Relaxed crystal structures

Sr3Al8 (Immm), relaxed in r2SCAN:
{"group": "Immm", "cell": {"a": 4.471, "b": 4.534, "c": 27.032}, "sites": [["Sr", "2a", 0, 0, 0], ["Sr", "4j", 0.5, 0, 0.351], ["Al", "4i", 0, 0, 0.2505], ["Al", "4i", 0, 0, 0.451], ["Al", "4j", 0.5, 0, 0.0964], ["Al", "4j", 0.5, 0, 0.1938]]}

SrAl5 (P6/mmm), relaxed in r2SCAN:
{"group": "P6/mmm", "cell": {"a": 5.74, "c": 4.335}, "sites": [["Sr", "1a", 0, 0, 0], ["Al", "2c", "1/3", "2/3", 0], ["Al", "3g", 0.5, 0, 0.5]]}
